Relaxed surfaces of Li6Co5P8O28 (P-1)

Miller indices refer to the conventional cell with roughly a = 6.4 Å, b = 8.5 Å, c = 10.1 Å, alpha = 107.8°, beta = 90.3°, gamma = 92.8°. A slab's termination, or an adsorbate's site, needn't be the most stable one. Unless it was free, the lattice is the bulk crystal's, which may come from another functional.

A (001) slab with O2H added as an adsorbate (5 Co, 1 H, 6 Li, 30 O and 8 P atoms, net moment 2 μB), relaxed in r2SCAN+U with the first 14 atoms held:
50
Lattice="6.2902 0 0 -0.4025 8.3795 0 0 0 23.5284" pbc="T T F"
Li 0.121 0.263 6.334
O 1.566 1.155 6.783
O 1.076 5.552 6.762
Li 2.941 5.206 7.18
O 4.803 0.856 7.378
O 2.899 3.194 7.42
O 5.001 4.781 7.399
O 5.645 7.198 7.537
P -0.08 5.673 7.68
P 1.831 2.182 7.817
Co 4.814 2.835 7.84
O 3.225 7.038 8.164
P 4.384 7.981 8.258
O 0.538 2.829 8.368
O 2.517 1.452 9.125
O 0.301 5.623 9.184
Li 2.126 6.334 9.514
O 4.829 8.308 9.687
O 2.555 4.301 10.012
Co 0.615 3.863 10.243
O 4.893 3.419 10.382
O 1.325 7.854 10.495
P 2.082 0.957 10.569
Co 5.886 6.838 10.755
P 3.772 4.358 10.895
O 0.934 1.869 11.035
O 4.169 5.818 11.041
Co 5.254 1.437 11.3
O 3.295 1.051 11.468
O 0.594 5.353 11.85
Li 3.237 7.378 11.868
O 3.331 3.836 12.327
O 5.184 8.052 12.327
O 5.256 2.467 13.183
P 1.023 5.645 13.293
O 2.211 6.608 13.368
P 3.956 3.152 13.654
P 5.531 7.926 13.832
O -0.216 6.427 13.988
O 2.898 2.17 14.117
O 1.189 4.424 14.137
Li 2.826 0.225 14.227
O 0.791 0.465 14.217
Co 0.833 2.47 14.18
O 4.249 4.263 14.632
Li 3.653 6.046 14.571
O 4.278 7.94 14.66
H 5.219 3.92 15.768
O 0.284 2.653 16.114
O 5.747 3.571 16.579

A (001) slab with O2H added as an adsorbate (5 Co, 1 H, 6 Li, 30 O and 8 P atoms, net moment 4 μB), relaxed in r2SCAN+U with the first 14 atoms held:
50
Lattice="6.2902 0 0 -0.4025 8.3795 0 0 0 23.5284" pbc="T T F"
Li 0.121 0.263 6.334
O 1.566 1.155 6.783
O 1.076 5.552 6.762
Li 2.941 5.206 7.18
O 4.803 0.856 7.378
O 2.899 3.194 7.42
O 5.001 4.781 7.399
O 5.645 7.198 7.537
P -0.08 5.673 7.68
P 1.831 2.182 7.817
Co 4.814 2.835 7.84
O 3.225 7.038 8.164
P 4.384 7.981 8.258
O 0.538 2.829 8.368
O 2.517 1.451 9.125
O 0.301 5.622 9.184
Li 2.128 6.33 9.513
O 4.83 8.308 9.687
O 2.554 4.3 10.011
Co 0.614 3.861 10.245
O 4.891 3.418 10.378
O 1.326 7.852 10.492
P 2.083 0.954 10.569
Co 5.888 6.836 10.754
P 3.772 4.359 10.892
O 0.936 1.865 11.039
O 4.169 5.819 11.034
Co 5.254 1.434 11.295
O 3.297 1.046 11.467
O 0.594 5.348 11.845
Li 3.237 7.374 11.865
O 3.336 3.845 12.328
O 5.189 8.05 12.328
O 5.26 2.474 13.17
P 1.023 5.636 13.289
O 2.209 6.601 13.363
P 3.961 3.151 13.649
P 5.534 7.916 13.833
O -0.219 6.415 13.984
O 2.906 2.166 14.108
O 1.193 4.414 14.133
Li 2.831 0.222 14.227
O 0.791 0.45 14.235
Co 0.831 2.453 14.157
O 4.251 4.257 14.637
Li 3.648 6.039 14.567
O 4.277 7.93 14.658
H 5.25 3.982 15.74
O 0.287 2.701 16.131
O 5.853 3.719 16.54

A (001) slab (5 Co, 6 Li, 28 O and 8 P atoms, net moment 3 μB), relaxed in r2SCAN+U with the first 14 atoms held:
47
Lattice="6.2902 0 0 -0.4025 8.3795 0 0 0 23.5284" pbc="T T F"
Li 0.121 0.263 6.334
O 1.566 1.155 6.783
O 1.076 5.552 6.762
Li 2.941 5.206 7.18
O 4.803 0.856 7.378
O 2.899 3.194 7.42
O 5.001 4.781 7.399
O 5.645 7.198 7.537
P -0.08 5.673 7.68
P 1.831 2.182 7.817
Co 4.814 2.835 7.84
O 3.225 7.038 8.164
P 4.384 7.981 8.258
O 0.538 2.829 8.368
O 2.514 1.457 9.131
O 0.297 5.623 9.185
Li 2.122 6.334 9.509
O 4.833 8.307 9.686
O 2.553 4.324 9.975
Co 0.618 3.866 10.23
O 4.889 3.413 10.326
O 1.297 7.852 10.471
P 2.085 0.942 10.568
Co 5.882 6.825 10.763
P 3.769 4.346 10.865
O 4.178 5.8 11.046
O 0.958 1.872 11.071
Co 5.251 1.42 11.269
O 3.305 0.996 11.458
O 0.606 5.356 11.861
Li 3.264 7.344 11.909
O 3.319 3.778 12.265
O 5.202 8.045 12.339
O 5.28 2.461 13.114
P 1.033 5.632 13.309
O 2.24 6.567 13.402
P 3.99 3.156 13.625
Co 0.938 2.471 13.82
P 5.551 7.936 13.844
O -0.178 6.443 14.015
O 2.935 2.138 14.058
O 1.163 4.379 14.129
O 0.791 0.507 14.229
Li 2.865 0.216 14.276
O 4.249 4.261 14.574
Li 3.726 6.008 14.62
O 4.302 7.94 14.678

A (001) slab with OH added as an adsorbate (5 Co, 1 H, 6 Li, 29 O and 8 P atoms, net moment 6 μB), relaxed in r2SCAN+U with the first 14 atoms held:
49
Lattice="6.2902 0 0 -0.4025 8.3795 0 0 0 23.5284" pbc="T T F"
O 4.218 4.262 6.338
O 4.284 7.949 6.334
Li 3.709 6.019 6.379
Li 2.831 0.222 6.724
O 0.766 0.511 6.822
O 2.9 2.152 6.896
O 1.125 4.41 6.915
Co 0.907 2.493 7.144
O -0.225 6.457 7.086
P 5.51 7.957 7.2
P 3.965 3.171 7.307
O 2.221 6.598 7.607
P 1.023 5.658 7.747
O 5.253 2.472 7.818
O 3.335 3.833 8.677
O 5.127 8.09 8.694
Li 3.199 7.391 9.12
O 0.622 5.38 9.198
O 3.3 1.128 9.62
Co 5.245 1.475 9.731
O 0.926 1.911 9.962
O 4.131 5.832 9.979
P 3.758 4.358 10.106
Co 5.856 6.854 10.245
P 2.051 0.972 10.445
O 1.318 7.863 10.405
O 4.902 3.45 10.629
Co 0.602 3.904 10.805
O 2.547 4.279 11.002
O 4.917 8.331 11.344
Li 2.156 6.376 11.449
O 0.316 5.704 11.833
O 2.371 1.359 11.944
O 0.536 2.885 12.739
O 3.218 7.121 12.811
P 4.414 8.026 12.759
P 1.83 2.143 13.258
P -0.138 5.714 13.315
Co 4.926 2.896 13.38
O 2.985 3.126 13.547
O 4.911 4.79 13.451
O 4.764 0.948 13.566
O 5.589 7.203 13.554
Li 2.885 5.178 13.793
O 1.52 1.185 14.337
O 0.975 5.445 14.257
Li 6.105 1.063 14.997
O 5.369 2.822 15.131
H 5.904 3.614 15.286

A (001) slab with OH added as an adsorbate (5 Co, 1 H, 6 Li, 29 O and 8 P atoms, net moment 4 μB), relaxed in r2SCAN+U with the first 14 atoms held:
49
Lattice="6.2902 0 0 -0.4025 8.3795 0 0 0 23.5284" pbc="T T F"
O 4.218 4.262 6.338
O 4.284 7.949 6.334
Li 3.709 6.019 6.379
Li 2.831 0.222 6.724
O 0.766 0.511 6.822
O 2.9 2.152 6.896
O 1.125 4.41 6.915
Co 0.907 2.493 7.144
O -0.225 6.457 7.086
P 5.51 7.957 7.2
P 3.965 3.171 7.307
O 2.221 6.598 7.607
P 1.023 5.658 7.747
O 5.253 2.472 7.818
O 3.313 3.834 8.667
O 5.149 8.089 8.701
Li 3.237 7.368 9.076
O 0.626 5.388 9.204
O 3.318 1.022 9.499
Co 5.252 1.48 9.719
O 0.964 1.885 9.889
O 4.154 5.844 9.941
P 3.774 4.371 10.08
Co 5.854 6.858 10.273
P 2.086 0.942 10.363
O 1.314 7.845 10.435
O 4.925 3.457 10.551
Co 0.619 3.896 10.786
O 2.572 4.321 10.995
O 4.95 8.356 11.435
Li 2.135 6.371 11.465
O 2.519 1.404 11.812
O 0.26 5.67 11.878
O 0.601 2.837 12.616
O 3.256 7.07 12.835
P 4.437 7.997 12.831
P 1.877 2.11 13.119
P -0.111 5.675 13.379
O 3.004 3.11 13.488
Co 4.911 2.831 13.647
O 4.953 4.752 13.643
O 5.611 7.164 13.635
O 4.758 0.869 13.729
Li 2.925 5.175 13.744
O 1.612 1.094 14.16
O 1.051 5.42 14.268
Li 0.011 0.872 14.976
O 5.733 2.711 15.252
H -0.002 3.498 15.364

A (001) slab with OH added as an adsorbate (5 Co, 1 H, 6 Li, 29 O and 8 P atoms, net moment 2 μB), relaxed in r2SCAN+U with the first 14 atoms held:
49
Lattice="6.2902 0 0 -0.4025 8.3795 0 0 0 23.5284" pbc="T T F"
O 4.218 4.262 6.338
O 4.284 7.949 6.334
Li 3.709 6.019 6.379
Li 2.831 0.222 6.724
O 0.766 0.511 6.822
O 2.9 2.152 6.896
O 1.125 4.41 6.915
Co 0.907 2.493 7.144
O -0.225 6.457 7.086
P 5.51 7.957 7.2
P 3.965 3.171 7.307
O 2.221 6.598 7.607
P 1.023 5.658 7.747
O 5.253 2.472 7.818
O 3.318 3.831 8.669
O 5.141 8.091 8.698
Li 3.223 7.383 9.096
O 0.627 5.386 9.204
O 3.306 1.068 9.555
Co 5.248 1.477 9.727
O 0.945 1.897 9.939
O 4.14 5.839 9.95
P 3.769 4.365 10.085
Co 5.856 6.853 10.262
P 2.07 0.955 10.409
O 1.315 7.852 10.437
O 4.923 3.461 10.571
Co 0.612 3.901 10.806
O 2.565 4.294 10.996
Li 2.148 6.354 11.441
O 4.929 8.343 11.381
O 2.461 1.384 11.882
O 0.283 5.68 11.871
O 0.578 2.854 12.694
O 3.281 7.035 12.803
P 4.439 7.99 12.788
P 1.869 2.132 13.188
P -0.084 5.728 13.377
O 3.01 3.128 13.519
Co 4.937 2.859 13.649
O 5.657 7.234 13.59
O 4.732 0.866 13.651
O 4.985 4.83 13.661
Li 2.958 5.251 13.763
O 1.606 1.149 14.26
O 1.082 5.499 14.266
Li -0.038 0.794 14.952
O 5.611 2.645 15.338
H -0.153 3.416 15.588

A (001) slab with O added as an adsorbate (5 Co, 6 Li, 29 O and 8 P atoms, net moment 5 μB), relaxed in r2SCAN+U with the first 14 atoms held:
48
Lattice="6.2902 0 0 -0.4025 8.3795 0 0 0 23.5284" pbc="T T F"
O 4.218 4.262 6.338
O 4.284 7.949 6.334
Li 3.709 6.019 6.379
Li 2.831 0.222 6.724
O 0.766 0.511 6.822
O 2.9 2.152 6.896
O 1.125 4.41 6.915
Co 0.907 2.493 7.144
O -0.225 6.457 7.086
P 5.51 7.957 7.2
P 3.965 3.171 7.307
O 2.221 6.598 7.607
P 1.023 5.658 7.747
O 5.253 2.472 7.818
O 3.315 3.834 8.667
O 5.146 8.09 8.701
Li 3.224 7.376 9.087
O 0.625 5.388 9.204
O 3.315 1.043 9.537
Co 5.254 1.482 9.719
O 0.957 1.888 9.919
O 4.146 5.843 9.949
P 3.771 4.369 10.081
Co 5.856 6.856 10.264
P 2.08 0.946 10.395
O 1.315 7.844 10.437
O 4.925 3.459 10.555
Co 0.615 3.895 10.801
O 2.566 4.307 10.993
O 4.948 8.353 11.413
Li 2.138 6.356 11.457
O 2.489 1.384 11.859
O 0.25 5.676 11.869
O 0.597 2.854 12.65
O 3.269 7.045 12.812
P 4.434 7.991 12.805
P 1.877 2.14 13.157
P -0.079 5.696 13.383
O 3.01 3.13 13.503
O 5.624 7.193 13.623
O 4.732 0.863 13.691
Co 4.939 2.841 13.679
O 5 4.766 13.667
Li 2.955 5.189 13.774
O 1.61 1.146 14.222
O 1.108 5.502 14.241
Li 0.025 0.674 14.9
O 5.628 2.613 15.267

A (001) slab with O added as an adsorbate (5 Co, 6 Li, 29 O and 8 P atoms, net moment 3 μB), relaxed in r2SCAN+U with the first 14 atoms held:
48
Lattice="6.2902 0 0 -0.4025 8.3795 0 0 0 23.5284" pbc="T T F"
O 4.218 4.262 6.338
O 4.284 7.949 6.334
Li 3.709 6.019 6.379
Li 2.831 0.222 6.724
O 0.766 0.511 6.822
O 2.9 2.152 6.896
O 1.125 4.41 6.915
Co 0.907 2.493 7.144
O -0.225 6.457 7.086
P 5.51 7.957 7.2
P 3.965 3.171 7.307
O 2.221 6.598 7.607
P 1.023 5.658 7.747
O 5.253 2.472 7.818
O 3.316 3.832 8.666
O 5.139 8.093 8.697
Li 3.229 7.389 9.093
O 0.629 5.386 9.204
O 3.302 1.077 9.581
Co 5.25 1.479 9.731
O 0.942 1.9 9.968
O 4.134 5.839 9.954
P 3.77 4.363 10.084
Co 5.857 6.849 10.25
P 2.067 0.957 10.439
O 1.312 7.855 10.459
O 4.929 3.462 10.559
Co 0.612 3.894 10.821
O 2.568 4.277 10.998
Li 2.138 6.343 11.438
O 4.939 8.339 11.367
O 2.451 1.389 11.916
O 0.273 5.674 11.859
O 0.601 2.882 12.751
O 3.29 7.016 12.775
P 4.437 7.984 12.765
P 1.894 2.152 13.228
P -0.061 5.729 13.371
O 3.049 3.141 13.544
O 4.724 0.856 13.624
O 5.655 7.232 13.583
Co 4.982 2.864 13.745
O 5.02 4.815 13.671
Li 2.985 5.247 13.77
O 1.127 5.547 14.235
O 1.63 1.18 14.313
Li 0.01 0.603 14.884
O 5.522 2.494 15.405

A (001) slab with O added as an adsorbate (5 Co, 6 Li, 29 O and 8 P atoms, net moment 3 μB), relaxed in r2SCAN+U with the first 14 atoms held:
48
Lattice="6.2902 0 0 -0.4025 8.3795 0 0 0 23.5284" pbc="T T F"
O 4.218 4.262 6.338
O 4.284 7.949 6.334
Li 3.709 6.019 6.379
Li 2.831 0.222 6.724
O 0.766 0.511 6.822
O 2.9 2.152 6.896
O 1.125 4.41 6.915
Co 0.907 2.493 7.144
O -0.225 6.457 7.086
P 5.51 7.957 7.2
P 3.965 3.171 7.307
O 2.221 6.598 7.607
P 1.023 5.658 7.747
O 5.253 2.472 7.818
O 3.311 3.833 8.666
O 5.149 8.09 8.701
Li 3.228 7.381 9.086
O 0.629 5.391 9.204
O 3.309 1.033 9.535
Co 5.248 1.48 9.73
O 0.955 1.893 9.927
O 4.152 5.841 9.94
P 3.775 4.367 10.079
Co 5.857 6.852 10.261
P 2.078 0.951 10.404
O 4.929 3.457 10.544
O 1.303 7.852 10.455
Co 0.617 3.886 10.823
O 2.573 4.31 10.996
O 4.941 8.34 11.385
Li 2.139 6.348 11.463
O 0.237 5.669 11.847
O 2.5 1.404 11.857
O 0.605 2.846 12.675
O 3.28 7.036 12.795
P 4.438 7.989 12.789
P 1.894 2.133 13.176
P -0.08 5.704 13.367
O 3.029 3.117 13.533
O 5.639 7.202 13.597
O 4.731 0.857 13.663
O 4.997 4.782 13.653
Co 4.984 2.845 13.779
Li 2.964 5.178 13.768
O 1.62 1.117 14.218
O 1.118 5.506 14.206
Li 0.01 0.69 14.899
O 5.64 2.667 15.24

A (001) slab with O added as an adsorbate (5 Co, 6 Li, 29 O and 8 P atoms, net moment 1 μB), relaxed in r2SCAN+U with the first 14 atoms held:
48
Lattice="6.2902 0 0 -0.4025 8.3795 0 0 0 23.5284" pbc="T T F"
O 4.218 4.262 6.338
O 4.284 7.949 6.334
Li 3.709 6.019 6.379
Li 2.831 0.222 6.724
O 0.766 0.511 6.822
O 2.9 2.152 6.896
O 1.125 4.41 6.915
Co 0.907 2.493 7.144
O -0.225 6.457 7.086
P 5.51 7.957 7.2
P 3.965 3.171 7.307
O 2.221 6.598 7.607
P 1.023 5.658 7.747
O 5.253 2.472 7.818
O 3.317 3.832 8.667
O 5.137 8.09 8.698
Li 3.214 7.384 9.109
O 0.632 5.386 9.204
O 3.301 1.086 9.598
Co 5.246 1.478 9.726
O 0.936 1.896 9.983
O 4.127 5.837 9.964
P 3.77 4.357 10.088
Co 5.858 6.845 10.25
P 2.068 0.96 10.454
O 1.316 7.856 10.463
O 4.934 3.461 10.556
Co 0.613 3.887 10.82
O 2.569 4.267 11.004
Li 2.149 6.337 11.443
O 4.92 8.324 11.366
O 2.45 1.392 11.928
O 0.287 5.67 11.85
O 0.573 2.843 12.768
O 3.261 7.039 12.807
P 4.426 7.978 12.768
P 1.884 2.131 13.258
P -0.075 5.704 13.358
O 4.775 0.854 13.639
O 3.011 3.119 13.594
O 4.997 4.798 13.609
O 5.644 7.21 13.576
Co 5.007 2.836 13.72
Li 2.956 5.19 13.781
O 1.099 5.517 14.237
O 1.611 1.125 14.308
Li 0.046 0.448 14.853
O 5.483 2.607 15.377

A (001) slab with O added as an adsorbate (5 Co, 6 Li, 29 O and 8 P atoms, net moment 3 μB), relaxed in r2SCAN+U with the first 14 atoms held:
48
Lattice="6.2902 0 0 -0.4025 8.3795 0 0 0 23.5284" pbc="T T F"
O 4.218 4.262 6.338
O 4.284 7.949 6.334
Li 3.709 6.019 6.379
Li 2.831 0.222 6.724
O 0.766 0.511 6.822
O 2.9 2.152 6.896
O 1.125 4.41 6.915
Co 0.907 2.493 7.144
O -0.225 6.457 7.086
P 5.51 7.957 7.2
P 3.965 3.171 7.307
O 2.221 6.598 7.607
P 1.023 5.658 7.747
O 5.253 2.472 7.818
O 3.313 3.833 8.667
O 5.146 8.09 8.7
Li 3.226 7.379 9.09
O 0.629 5.387 9.204
O 3.312 1.042 9.537
Co 5.25 1.481 9.723
O 0.955 1.888 9.93
O 4.143 5.842 9.948
P 3.773 4.366 10.082
Co 5.856 6.851 10.259
P 2.08 0.947 10.402
O 1.315 7.846 10.447
O 4.929 3.458 10.548
Co 0.616 3.886 10.812
O 2.572 4.301 10.999
O 4.944 8.344 11.401
Li 2.142 6.35 11.45
O 2.498 1.389 11.861
O 0.251 5.67 11.864
O 0.61 2.843 12.674
O 3.273 7.04 12.807
P 4.433 7.989 12.796
P 1.896 2.129 13.173
P -0.076 5.695 13.377
O 3.039 3.111 13.521
O 5.632 7.193 13.615
O 4.741 0.855 13.685
O 4.997 4.77 13.659
Co 4.982 2.84 13.776
Li 2.958 5.176 13.76
O 1.631 1.123 14.227
O 1.11 5.499 14.236
Li 0.04 0.581 14.859
O 5.662 2.685 15.215

A (001) slab with O2H added as an adsorbate (5 Co, 1 H, 6 Li, 30 O and 8 P atoms, net moment 2 μB), relaxed in r2SCAN+U with the first 14 atoms held:
50
Lattice="6.2902 0 0 -0.4025 8.3795 0 0 0 23.5284" pbc="T T F"
O 4.218 4.262 6.338
O 4.284 7.949 6.334
Li 3.709 6.019 6.379
Li 2.831 0.222 6.724
O 0.766 0.511 6.822
O 2.9 2.152 6.896
O 1.125 4.41 6.915
Co 0.907 2.493 7.144
O -0.225 6.457 7.086
P 5.51 7.957 7.2
P 3.965 3.171 7.307
O 2.221 6.598 7.607
P 1.023 5.658 7.747
O 5.253 2.472 7.818
O 3.318 3.833 8.663
O 5.14 8.092 8.698
Li 3.217 7.386 9.114
O 0.627 5.387 9.202
O 3.299 1.085 9.616
Co 5.246 1.479 9.73
O 0.938 1.89 9.997
O 4.135 5.839 9.955
P 3.766 4.363 10.082
Co 5.859 6.846 10.259
P 2.066 0.954 10.472
O 1.317 7.848 10.484
O 4.922 3.462 10.563
Co 0.605 3.89 10.813
O 2.561 4.28 10.988
O 4.918 8.35 11.363
Li 2.152 6.325 11.476
O 0.273 5.651 11.86
O 2.44 1.366 11.961
O 0.548 2.834 12.725
O 3.311 7.022 12.813
P 4.451 7.992 12.771
P 1.865 2.213 13.221
P -0.033 5.728 13.381
O 2.952 3.222 13.535
O 5.717 7.258 13.545
Co 4.949 2.881 13.597
O 4.787 0.841 13.672
O 5.057 4.863 13.751
Li 3.029 5.253 13.807
O 1.179 5.594 14.22
O 1.668 1.274 14.382
Li 0.131 0.374 14.73
H 3.147 1.633 15.321
O 4.785 2.558 15.63
O 3.763 1.853 16.088

A (001) slab with O2H added as an adsorbate (5 Co, 1 H, 6 Li, 30 O and 8 P atoms, net moment 2 μB), relaxed in r2SCAN+U with the first 14 atoms held:
50
Lattice="6.2902 0 0 -0.4025 8.3795 0 0 0 23.5284" pbc="T T F"
O 4.218 4.262 6.338
O 4.284 7.949 6.334
Li 3.709 6.019 6.379
Li 2.831 0.222 6.724
O 0.766 0.511 6.822
O 2.9 2.152 6.896
O 1.125 4.41 6.915
Co 0.907 2.493 7.144
O -0.225 6.457 7.086
P 5.51 7.957 7.2
P 3.965 3.171 7.307
O 2.221 6.598 7.607
P 1.023 5.658 7.747
O 5.253 2.472 7.818
O 3.314 3.828 8.664
O 5.144 8.091 8.699
Li 3.222 7.38 9.101
O 0.627 5.385 9.203
O 3.296 1.051 9.566
Co 5.239 1.477 9.724
O 4.142 5.838 9.944
O 0.939 1.891 9.971
P 3.763 4.366 10.08
Co 5.857 6.846 10.26
P 2.068 0.949 10.436
O 1.31 7.848 10.484
O 4.914 3.458 10.566
Co 0.602 3.891 10.816
O 2.549 4.304 10.976
O 4.936 8.353 11.382
Li 2.144 6.328 11.473
O 2.475 1.397 11.898
O 0.25 5.656 11.881
O 0.602 2.852 12.754
O 3.328 7 12.804
P 4.456 7.985 12.783
P 1.939 2.192 13.203
O 3.055 3.211 13.446
P -0.022 5.739 13.406
O 5.702 7.258 13.589
O 4.742 0.849 13.661
Co 5.018 2.873 13.71
O 5.089 4.838 13.803
Li 3.04 5.233 13.796
O 1.201 5.604 14.227
O 1.755 1.23 14.325
Li 0.163 0.501 14.784
H 3.954 1.592 15.522
O 5.717 2.336 15.503
O 4.355 2.448 15.801

A (001) slab with O2H added as an adsorbate (5 Co, 1 H, 6 Li, 30 O and 8 P atoms, net moment 6 μB), relaxed in r2SCAN+U with the first 14 atoms held:
50
Lattice="6.2902 0 0 -0.4025 8.3795 0 0 0 23.5284" pbc="T T F"
O 4.218 4.262 6.338
O 4.284 7.949 6.334
Li 3.709 6.019 6.379
Li 2.831 0.222 6.724
O 0.766 0.511 6.822
O 2.9 2.152 6.896
O 1.125 4.41 6.915
Co 0.907 2.493 7.144
O -0.225 6.457 7.086
P 5.51 7.957 7.2
P 3.965 3.171 7.307
O 2.221 6.598 7.607
P 1.023 5.658 7.747
O 5.253 2.472 7.818
O 3.33 3.834 8.671
O 5.128 8.095 8.694
Li 3.195 7.386 9.129
O 0.627 5.38 9.2
O 3.309 1.154 9.667
Co 5.255 1.48 9.732
O 0.93 1.905 9.998
O 4.131 5.838 9.963
P 3.764 4.363 10.095
Co 5.864 6.847 10.241
O 1.337 7.853 10.4
P 2.055 0.965 10.475
O 4.92 3.467 10.602
Co 0.607 3.907 10.823
O 2.557 4.277 10.996
O 4.942 8.326 11.341
Li 2.145 6.353 11.451
O 0.294 5.699 11.849
O 2.345 1.303 11.994
P 4.433 8.008 12.746
O 0.561 2.883 12.77
O 3.267 7.069 12.79
P 1.859 2.17 13.274
P -0.078 5.734 13.358
Co 4.973 2.904 13.473
O 3.01 3.151 13.516
O 4.755 0.918 13.565
O 4.992 4.817 13.59
O 5.634 7.242 13.575
Li 2.961 5.218 13.8
O 1.098 5.551 14.235
O 1.592 1.259 14.417
Li 6.211 0.709 14.868
O 5.431 2.666 15.25
H 3.686 2.274 15.843
O 4.337 2.97 16.053

A (001) slab with O2H added as an adsorbate (5 Co, 1 H, 6 Li, 30 O and 8 P atoms, net moment 4 μB), relaxed in r2SCAN+U with the first 14 atoms held:
50
Lattice="6.2902 0 0 -0.4025 8.3795 0 0 0 23.5284" pbc="T T F"
O 4.218 4.262 6.338
O 4.284 7.949 6.334
Li 3.709 6.019 6.379
Li 2.831 0.222 6.724
O 0.766 0.511 6.822
O 2.9 2.152 6.896
O 1.125 4.41 6.915
Co 0.907 2.493 7.144
O -0.225 6.457 7.086
P 5.51 7.957 7.2
P 3.965 3.171 7.307
O 2.221 6.598 7.607
P 1.023 5.658 7.747
O 5.253 2.472 7.818
O 3.321 3.836 8.663
O 5.139 8.091 8.699
Li 3.212 7.379 9.123
O 0.631 5.384 9.202
O 3.309 1.101 9.632
Co 5.255 1.476 9.735
O 0.942 1.886 10.008
O 4.134 5.837 9.967
P 3.776 4.356 10.084
Co 5.866 6.842 10.256
P 2.072 0.949 10.477
O 1.333 7.841 10.461
O 4.94 3.46 10.552
Co 0.618 3.888 10.814
O 2.573 4.262 10.994
O 4.935 8.33 11.371
Li 2.169 6.33 11.469
O 0.297 5.654 11.852
O 2.427 1.337 11.977
O 0.57 2.838 12.754
O 3.293 7.051 12.829
P 4.459 7.992 12.783
P 1.887 2.196 13.239
P -0.045 5.688 13.367
Co 4.98 2.863 13.547
O 2.993 3.19 13.542
O 5.692 7.21 13.566
O 4.84 0.859 13.664
O 5.031 4.804 13.662
Li 3.013 5.202 13.79
O 1.148 5.533 14.23
O 1.688 1.264 14.405
Li 0.173 0.334 14.738
H 3.136 1.732 15.346
O 4.792 2.619 15.635
O 3.732 1.994 16.116

A (001) slab with O2H added as an adsorbate (5 Co, 1 H, 6 Li, 30 O and 8 P atoms, net moment 2 μB), relaxed in r2SCAN+U with the first 14 atoms held:
50
Lattice="6.2902 0 0 -0.4025 8.3795 0 0 0 23.5284" pbc="T T F"
O 4.218 4.262 6.338
O 4.284 7.949 6.334
Li 3.709 6.019 6.379
Li 2.831 0.222 6.724
O 0.766 0.511 6.822
O 2.9 2.152 6.896
O 1.125 4.41 6.915
Co 0.907 2.493 7.144
O -0.225 6.457 7.086
P 5.51 7.957 7.2
P 3.965 3.171 7.307
O 2.221 6.598 7.607
P 1.023 5.658 7.747
O 5.253 2.472 7.818
O 3.319 3.836 8.661
O 5.139 8.093 8.699
Li 3.213 7.382 9.113
O 0.625 5.387 9.202
O 3.312 1.094 9.632
Co 5.256 1.48 9.736
O 0.947 1.885 9.992
O 4.136 5.843 9.954
P 3.77 4.366 10.079
Co 5.86 6.848 10.265
P 2.07 0.945 10.468
O 1.33 7.837 10.456
O 4.927 3.466 10.56
Co 0.608 3.898 10.804
O 2.563 4.284 10.982
O 4.941 8.354 11.384
Li 2.167 6.326 11.469
O 0.279 5.655 11.866
O 2.415 1.322 11.975
O 0.56 2.843 12.7
O 3.327 7.021 12.814
P 4.466 7.993 12.792
P 1.87 2.217 13.207
P -0.026 5.72 13.388
O 2.973 3.218 13.49
Co 4.958 2.88 13.563
O 5.729 7.25 13.561
O 4.802 0.837 13.697
O 5.06 4.859 13.751
Li 3.037 5.24 13.789
O 1.187 5.576 14.227
O 1.658 1.322 14.404
Li 0.174 0.339 14.749
H 3.03 1.733 15.377
O 4.723 2.546 15.758
O 3.637 1.926 16.168

A (001) slab with O2H added as an adsorbate (5 Co, 1 H, 6 Li, 30 O and 8 P atoms, net moment 4 μB), relaxed in r2SCAN+U with the first 14 atoms held:
50
Lattice="6.2902 0 0 -0.4025 8.3795 0 0 0 23.5284" pbc="T T F"
O 4.218 4.262 6.338
O 4.284 7.949 6.334
Li 3.709 6.019 6.379
Li 2.831 0.222 6.724
O 0.766 0.511 6.822
O 2.9 2.152 6.896
O 1.125 4.41 6.915
Co 0.907 2.493 7.144
O -0.225 6.457 7.086
P 5.51 7.957 7.2
P 3.965 3.171 7.307
O 2.221 6.598 7.607
P 1.023 5.658 7.747
O 5.253 2.472 7.818
O 3.319 3.835 8.661
O 5.137 8.092 8.699
Li 3.208 7.381 9.123
O 0.624 5.387 9.201
O 3.313 1.103 9.642
Co 5.255 1.479 9.734
O 0.944 1.886 9.987
O 4.137 5.84 9.955
P 3.766 4.365 10.08
Co 5.861 6.847 10.264
P 2.067 0.95 10.472
O 1.331 7.841 10.457
O 4.919 3.462 10.566
Co 0.603 3.899 10.798
O 2.558 4.283 10.982
O 4.94 8.349 11.383
Li 2.156 6.323 11.481
O 0.276 5.656 11.864
O 2.402 1.333 11.981
O 0.532 2.848 12.685
O 3.319 7.02 12.814
P 4.466 7.983 12.788
P 1.834 2.227 13.209
P -0.033 5.71 13.387
Co 4.91 2.851 13.51
O 2.93 3.227 13.513
O 5.717 7.242 13.565
O 4.797 0.833 13.692
O 5.059 4.841 13.748
Li 3.031 5.234 13.811
O 1.18 5.578 14.225
O 1.619 1.323 14.397
Li 0.143 0.34 14.768
H 3.013 1.758 15.351
O 4.689 2.609 15.676
O 3.653 1.926 16.116

A (001) slab with O2H added as an adsorbate (5 Co, 1 H, 6 Li, 30 O and 8 P atoms, net moment 2 μB), relaxed in r2SCAN+U with the first 14 atoms held:
50
Lattice="6.2902 0 0 -0.4025 8.3795 0 0 0 23.5284" pbc="T T F"
O 4.218 4.262 6.338
O 4.284 7.949 6.334
Li 3.709 6.019 6.379
Li 2.831 0.222 6.724
O 0.766 0.511 6.822
O 2.9 2.152 6.896
O 1.125 4.41 6.915
Co 0.907 2.493 7.144
O -0.225 6.457 7.086
P 5.51 7.957 7.2
P 3.965 3.171 7.307
O 2.221 6.598 7.607
P 1.023 5.658 7.747
O 5.253 2.472 7.818
O 3.312 3.831 8.668
O 5.144 8.088 8.699
Li 3.237 7.386 9.081
O 0.631 5.388 9.206
O 3.302 1.037 9.521
Co 5.241 1.474 9.723
O 0.947 1.889 9.916
O 4.142 5.837 9.948
P 3.771 4.362 10.082
Co 5.851 6.853 10.265
P 2.076 0.954 10.398
O 1.299 7.858 10.456
O 4.925 3.454 10.553
Co 0.619 3.879 10.795
O 2.573 4.297 11.003
Li 2.142 6.35 11.397
O 4.873 8.313 11.397
O 2.507 1.42 11.845
O 0.302 5.672 11.874
O 0.559 2.811 12.631
O 3.215 6.999 12.811
P 4.367 7.959 12.798
P 1.841 2.109 13.168
P -0.17 5.679 13.341
Co 4.928 2.798 13.506
O 2.905 3.109 13.599
O 4.902 4.793 13.55
Li 2.915 5.106 13.649
O 5.606 7.179 13.592
O 4.715 0.802 13.699
O 1.542 1.049 14.159
O 0.955 5.389 14.301
Li 0.01 0.43 14.815
H 0.504 4.259 15.228
O 5.774 2.625 15.362
O 0.29 3.514 15.923
